Relaxed structures: Sr2AsI

In Sr2AsI, one Sr atom in 14 was replaced by Ba, La or Bi. All runs used one cell of 28 atoms, in which the atoms and the lattice relaxed.

Sr2AsI (R-3m), relaxed in r2SCAN:
{"group": "R-3m", "cell": {"a": 4.614, "c": 23.544}, "sites": [["As", "3a", 0, 0, 0], ["I", "3b", 0, 0, 0.5], ["Sr", "6c", 0, 0, 0.2673]]}

Sr2AsI (R-3m), relaxed in r2SCAN+D3(BJ):
{"group": "R-3m", "cell": {"a": 4.586, "c": 23.312}, "sites": [["As", "3a", 0, 0, 0], ["I", "3b", 0, 0, 0.5], ["Sr", "6c", 0, 0, 0.2668]]}

Sr2AsI (R-3m), relaxed in r2SCANh:
{"group": "R-3m", "cell": {"a": 4.614, "c": 23.521}, "sites": [["As", "3a", 0, 0, 0], ["I", "3b", 0, 0, 0.5], ["Sr", "6c", 0, 0, 0.2673]]}

Ba substituting for Sr in Sr2AsI (R-3m), 1 in 14, relaxed in r2SCAN:
{"group": "R3", "cell": {"a": 12.254, "c": 23.656}, "sites": [["As", "3a", 0, 0, 0.9987], ["As", "9b", 0.0487, 0.2416, 0.6659], ["As", "9b", 0.1423, 0.7131, 0.9998], ["Ba", "3a", 0, 0, 0.738], ["I", "3a", 0, 0, 0.5], ["I", "9b", 0.0463, 0.2371, 0.1662], ["I", "9b", 0.1355, 0.7165, 0.502], ["Sr", "3a", 0, 0, 0.2671], ["Sr", "9b", 0.0458, 0.2365, 0.3988], ["Sr", "9b", 0.0498, 0.239, 0.9334], ["Sr", "9b", 0.1435, 0.7133, 0.7317], ["Sr", "9b", 0.1442, 0.7155, 0.2676]]}

Ba substituting for Sr in Sr2AsI (R-3m), 1 in 14, relaxed in PBEsol:
{"group": "R3", "cell": {"a": 12.087, "c": 23.266}, "sites": [["As", "3a", 0, 0, 0.9986], ["As", "9b", 0.0488, 0.2414, 0.666], ["As", "9b", 0.1424, 0.7131, 0.9997], ["Ba", "3a", 0, 0, 0.7388], ["I", "3a", 0, 0, 0.4999], ["I", "9b", 0.0466, 0.2372, 0.1662], ["I", "9b", 0.1352, 0.7167, 0.502], ["Sr", "3a", 0, 0, 0.2663], ["Sr", "9b", 0.0459, 0.2365, 0.3996], ["Sr", "9b", 0.0496, 0.2389, 0.9325], ["Sr", "9b", 0.1434, 0.7131, 0.7325], ["Sr", "9b", 0.1445, 0.7157, 0.2669]]}

Ba substituting for Sr in Sr2AsI (R-3m), 1 in 14, relaxed in r2SCAN+D3(BJ):
{"group": "R3", "cell": {"a": 12.178, "c": 23.425}, "sites": [["As", "3a", 0, 0, 0.0013], ["As", "9b", 0.0464, 0.809, 0.6669], ["As", "9b", 0.1404, 0.4249, 0.0008], ["Ba", "3a", 0, 0, 0.2616], ["I", "3a", 0, 0, 0.5], ["I", "9b", 0.0501, 0.8019, 0.1647], ["I", "9b", 0.1426, 0.4296, 0.5005], ["Sr", "3a", 0, 0, 0.7334], ["Sr", "9b", 0.0465, 0.8101, 0.9344], ["Sr", "9b", 0.049, 0.8111, 0.3995], ["Sr", "9b", 0.1426, 0.4301, 0.2673], ["Sr", "9b", 0.1442, 0.4278, 0.7338]]}

Ba substituting for Sr in Sr2AsI (R-3m), 1 in 14, relaxed in r2SCANh:
{"group": "R3", "cell": {"a": 12.252, "c": 23.634}, "sites": [["As", "3a", 0, 0, 0.0013], ["As", "9b", 0.0464, 0.809, 0.6669], ["As", "9b", 0.1404, 0.4251, 0.0008], ["Ba", "3a", 0, 0, 0.262], ["I", "3a", 0, 0, 0.5], ["I", "9b", 0.0499, 0.8021, 0.1647], ["I", "9b", 0.1426, 0.4296, 0.5005], ["Sr", "3a", 0, 0, 0.7328], ["Sr", "9b", 0.0466, 0.8102, 0.935], ["Sr", "9b", 0.0488, 0.8109, 0.399], ["Sr", "9b", 0.1426, 0.4301, 0.2679], ["Sr", "9b", 0.1441, 0.4277, 0.7332]]}

Ba substituting for Sr in Sr2AsI (R-3m), 1 in 14, relaxed in HSE06:
{"group": "R3", "cell": {"a": 12.261, "c": 23.709}, "sites": [["As", "3a", 0, 0, 0.9987], ["As", "9b", 0.0485, 0.2413, 0.6659], ["As", "9b", 0.1423, 0.7131, 0.9998], ["Ba", "3a", 0, 0, 0.7379], ["I", "3a", 0, 0, 0.4999], ["I", "9b", 0.0463, 0.2371, 0.1661], ["I", "9b", 0.1356, 0.7164, 0.502], ["Sr", "3a", 0, 0, 0.2674], ["Sr", "9b", 0.0459, 0.2365, 0.3985], ["Sr", "9b", 0.0497, 0.2391, 0.9337], ["Sr", "9b", 0.1436, 0.7134, 0.7314], ["Sr", "9b", 0.1441, 0.7153, 0.2679]]}

La substituting for Sr in Sr2AsI (R-3m), 1 in 14, relaxed in r2SCAN:
{"group": "R3", "cell": {"a": 12.15, "c": 23.405}, "sites": [["As", "3a", 0, 0, 0.9995], ["As", "9b", 0.0495, 0.8107, 0.6668], ["As", "9b", 0.1486, 0.4358, 0.9985], ["I", "3a", 0, 0, 0.4996], ["I", "9b", 0.0468, 0.8109, 0.1672], ["I", "9b", 0.141, 0.428, 0.5], ["La", "3a", 0, 0, 0.2698], ["Sr", "3a", 0, 0, 0.7335], ["Sr", "9b", 0.0458, 0.808, 0.9327], ["Sr", "9b", 0.0479, 0.8062, 0.4016], ["Sr", "9b", 0.1415, 0.4293, 0.7328], ["Sr", "9b", 0.1453, 0.4292, 0.2663]]}

La substituting for Sr in Sr2AsI (R-3m), 1 in 14, relaxed in PBEsol:
{"group": "R3", "cell": {"a": 11.983, "c": 22.993}, "sites": [["As", "3a", 0, 0, 0.9995], ["As", "9b", 0.0494, 0.8106, 0.6668], ["As", "9b", 0.1487, 0.436, 0.9984], ["I", "3a", 0, 0, 0.4995], ["I", "9b", 0.0465, 0.8115, 0.1675], ["I", "9b", 0.1409, 0.4278, 0.5], ["La", "3a", 0, 0, 0.2685], ["Sr", "3a", 0, 0, 0.7345], ["Sr", "9b", 0.046, 0.8081, 0.9318], ["Sr", "9b", 0.0477, 0.8062, 0.4024], ["Sr", "9b", 0.1414, 0.4293, 0.7336], ["Sr", "9b", 0.1452, 0.4292, 0.2655]]}

La substituting for Sr in Sr2AsI (R-3m), 1 in 14, relaxed in r2SCAN+D3(BJ):
{"group": "R3", "cell": {"a": 12.075, "c": 23.176}, "sites": [["As", "3a", 0, 0, 0.0005], ["As", "9b", 0.0462, 0.2312, 0.6681], ["As", "9b", 0.144, 0.7161, 0.9999], ["I", "3a", 0, 0, 0.5005], ["I", "9b", 0.0462, 0.2386, 0.1666], ["I", "9b", 0.1441, 0.7136, 0.4995], ["La", "3a", 0, 0, 0.7308], ["Sr", "3a", 0, 0, 0.266], ["Sr", "9b", 0.0455, 0.2373, 0.9334], ["Sr", "9b", 0.0493, 0.2374, 0.4009], ["Sr", "9b", 0.1396, 0.7146, 0.2646], ["Sr", "9b", 0.1414, 0.7125, 0.7345]]}

La substituting for Sr in Sr2AsI (R-3m), 1 in 14, relaxed in HSE06:
{"group": "R3", "cell": {"a": 12.152, "c": 23.459}, "sites": [["As", "3a", 0, 0, 0.0006], ["As", "9b", 0.0461, 0.2307, 0.6682], ["As", "9b", 0.1441, 0.7162, 0.9999], ["I", "3a", 0, 0, 0.5004], ["I", "9b", 0.0465, 0.2389, 0.1668], ["I", "9b", 0.145, 0.7133, 0.4992], ["La", "3a", 0, 0, 0.7297], ["Sr", "3a", 0, 0, 0.2668], ["Sr", "9b", 0.0453, 0.2373, 0.9343], ["Sr", "9b", 0.0496, 0.2376, 0.4001], ["Sr", "9b", 0.1395, 0.7146, 0.2653], ["Sr", "9b", 0.1413, 0.7125, 0.7338]]}

Bi substituting for Sr in Sr2AsI (R-3m), 1 in 14, spin-polarized, relaxed in r2SCAN:
{"group": "R3", "cell": {"a": 12.166, "c": 23.658}, "sites": [["As", "3a", 0, 0, 0.9981], ["As", "9b", 0.0483, 0.8101, 0.6654], ["As", "9b", 0.1386, 0.4232, 0.0007], ["Bi", "3a", 0, 0, 0.2951], ["I", "3a", 0, 0, 0.4987], ["I", "9b", 0.0497, 0.8026, 0.1633], ["I", "9b", 0.1418, 0.4299, 0.499], ["Sr", "3a", 0, 0, 0.7314], ["Sr", "9b", 0.0459, 0.8072, 0.9315], ["Sr", "9b", 0.0476, 0.8082, 0.4001], ["Sr", "9b", 0.1445, 0.4282, 0.265], ["Sr", "9b", 0.1485, 0.431, 0.7339]]}

Bi substituting for Sr in Sr2AsI (R-3m), 1 in 14, spin-polarized, relaxed in PBEsol:
{"group": "R3", "cell": {"a": 11.978, "c": 23.267}, "sites": [["As", "3a", 0, 0, 0.0015], ["As", "9b", 0.0482, 0.2419, 0.6662], ["As", "9b", 0.144, 0.7157, 0.0011], ["Bi", "3a", 0, 0, 0.7076], ["I", "3a", 0, 0, 0.502], ["I", "9b", 0.0455, 0.2372, 0.1676], ["I", "9b", 0.1379, 0.7156, 0.5029], ["Sr", "3a", 0, 0, 0.2674], ["Sr", "9b", 0.0499, 0.2358, 0.9318], ["Sr", "9b", 0.05, 0.2381, 0.4025], ["Sr", "9b", 0.1405, 0.7119, 0.7359], ["Sr", "9b", 0.1408, 0.7142, 0.2658]]}

Bi substituting for Sr in Sr2AsI (R-3m), 1 in 14, spin-polarized, relaxed in r2SCAN+D3(BJ):
{"group": "R3", "cell": {"a": 12.089, "c": 23.423}, "sites": [["As", "3a", 0, 0, 0.002], ["As", "9b", 0.0488, 0.2434, 0.6661], ["As", "9b", 0.1434, 0.715, 0.0012], ["Bi", "3a", 0, 0, 0.7058], ["I", "3a", 0, 0, 0.5014], ["I", "9b", 0.0454, 0.2371, 0.1677], ["I", "9b", 0.1372, 0.7162, 0.503], ["Sr", "3a", 0, 0, 0.2681], ["Sr", "9b", 0.0496, 0.2384, 0.4021], ["Sr", "9b", 0.0507, 0.2355, 0.9323], ["Sr", "9b", 0.1405, 0.7124, 0.7356], ["Sr", "9b", 0.1416, 0.7143, 0.2662]]}

Bi substituting for Sr in Sr2AsI (R-3m), 1 in 14, spin-polarized, relaxed in r2SCANh:
{"group": "R3", "cell": {"a": 12.165, "c": 23.641}, "sites": [["As", "3a", 0, 0, 0.9981], ["As", "9b", 0.0484, 0.8101, 0.6654], ["As", "9b", 0.1389, 0.4236, 0.0007], ["Bi", "3a", 0, 0, 0.2953], ["I", "3a", 0, 0, 0.4987], ["I", "9b", 0.0497, 0.8023, 0.1632], ["I", "9b", 0.1417, 0.4298, 0.499], ["Sr", "3a", 0, 0, 0.7313], ["Sr", "9b", 0.046, 0.8072, 0.9316], ["Sr", "9b", 0.0476, 0.8083, 0.4001], ["Sr", "9b", 0.1445, 0.4281, 0.2651], ["Sr", "9b", 0.1485, 0.431, 0.7338]]}

Bi substituting for Sr in Sr2AsI (R-3m), 1 in 14, spin-polarized, relaxed in HSE06:
{"group": "R3", "cell": {"a": 12.171, "c": 23.717}, "sites": [["As", "3a", 0, 0, 0.0017], ["As", "9b", 0.0485, 0.2424, 0.6661], ["As", "9b", 0.1436, 0.7153, 0.0012], ["Bi", "3a", 0, 0, 0.7048], ["I", "3a", 0, 0, 0.5014], ["I", "9b", 0.045, 0.2367, 0.1676], ["I", "9b", 0.1349, 0.7163, 0.5038], ["Sr", "3a", 0, 0, 0.2689], ["Sr", "9b", 0.0499, 0.2387, 0.4013], ["Sr", "9b", 0.0507, 0.2357, 0.933], ["Sr", "9b", 0.1405, 0.7126, 0.7347], ["Sr", "9b", 0.1414, 0.7142, 0.2667]]}
